Relaxed structures: Ta2Mo9

Films of Ta2Mo9 were cut with (001) or (100) faces. Each has the bulk's composition, and bare surfaces. Indices refer to the conventional cell of the ordered crystal (C2/m). On the cubic axes of the simpler crystal in which Mo and Ta aren't told apart, (001) is of the type {510} and (100) is of the type {210}. The in-plane lattice was held at the bulk's, and all atoms relaxed.

The (001) surface of Ta2Mo9 (P-1), 13.6 Å film, relaxed in r2SCAN:
22
Lattice="8.2576 0.0002 0 -0.6109 3.1097 0 0 0 25.9989" pbc="T T F"
Ta 2.385 0.464 6.617
Mo 5.492 1.073 7.304
Mo 0.35 1.681 7.745
Mo 3.395 2.275 8.335
Mo 6.43 2.87 8.896
Mo 1.827 0.353 9.586
Mo 4.874 0.949 10.237
Mo 7.905 1.543 10.801
Mo 2.752 2.149 11.403
Mo 5.84 2.753 12.029
Ta 1.22 0.234 12.685
Ta 4.268 0.831 13.314
Mo 7.295 1.422 13.97
Mo 2.125 2.026 14.596
Mo 5.23 2.632 15.198
Mo 0.615 0.116 15.762
Mo 3.661 0.712 16.413
Mo 6.705 1.305 17.103
Mo 1.483 1.9 17.664
Mo 4.527 2.493 18.254
Mo 7.643 3.102 18.695
Ta 3.103 0.601 19.382

The (001) surface of Ta2Mo9 (P-1), 13.6 Å film, relaxed in PBEsol:
22
Lattice="8.2007 0.0001 0 -0.6068 3.0902 0 0 0 25.9989" pbc="T T F"
Ta 2.371 0.46 6.658
Mo 5.461 1.066 7.336
Mo 0.335 1.667 7.777
Mo 3.366 2.259 8.366
Mo 6.387 2.851 8.931
Mo 1.813 0.351 9.605
Mo 4.838 0.942 10.25
Mo 7.849 1.532 10.815
Mo 2.73 2.135 11.416
Mo 5.795 2.734 12.04
Ta 1.21 0.232 12.686
Ta 4.241 0.826 13.313
Mo 7.25 1.414 13.959
Mo 2.114 2.014 14.582
Mo 5.195 2.617 15.184
Mo 0.612 0.116 15.749
Mo 3.637 0.708 16.394
Mo 6.657 1.298 17.068
Mo 1.478 1.89 17.633
Mo 4.509 2.481 18.222
Mo 7.583 3.082 18.663
Ta 3.08 0.598 19.341

The (100) surface of Ta2Mo9 (P-1), 15.5 Å film, relaxed in r2SCAN:
22
Lattice="7.1027 0.0034 0 0.0005 3.1691 0 0 0 27.8724" pbc="T T F"
Mo 1.159 3.165 6.624
Mo 6.414 1.584 7.25
Mo 4.339 3.168 7.922
Ta 2.136 1.582 8.563
Mo 7.062 3.169 9.34
Mo 4.966 1.583 10.004
Mo 2.888 3.167 10.759
Ta 0.721 1.581 11.46
Mo 5.666 3.168 12.191
Mo 3.571 1.582 12.851
Mo 1.448 3.166 13.612
Mo 6.388 1.584 14.261
Mo 4.264 3.167 15.022
Mo 2.17 1.582 15.681
Ta 0.012 3.165 16.413
Mo 4.947 1.583 17.114
Mo 2.869 3.166 17.869
Mo 0.774 1.581 18.532
Ta 5.699 3.168 19.31
Mo 3.496 1.582 19.95
Mo 1.421 3.166 20.623
Mo 6.676 1.584 21.248

The (100) surface of Ta2Mo9 (P-1), 15.5 Å film, relaxed in PBEsol:
22
Lattice="7.0529 0.0032 0 0.0004 3.1492 0 0 0 27.8724" pbc="T T F"
Mo 1.172 3.145 6.68
Mo 6.366 1.574 7.292
Mo 4.31 3.147 7.956
Ta 2.127 1.572 8.603
Mo 7.014 3.148 9.368
Mo 4.933 1.573 10.033
Mo 2.865 3.147 10.779
Ta 0.715 1.571 11.478
Mo 5.627 3.148 12.199
Mo 3.548 1.572 12.859
Mo 1.437 3.146 13.611
Mo 6.343 1.573 14.262
Mo 4.233 3.147 15.013
Mo 2.154 1.572 15.673
Ta 0.013 3.145 16.394
Mo 4.915 1.573 17.094
Mo 2.848 3.146 17.84
Mo 0.766 1.571 18.505
Ta 5.654 3.148 19.27
Mo 3.471 1.572 19.916
Mo 1.414 3.146 20.58
Mo 6.608 1.574 21.193
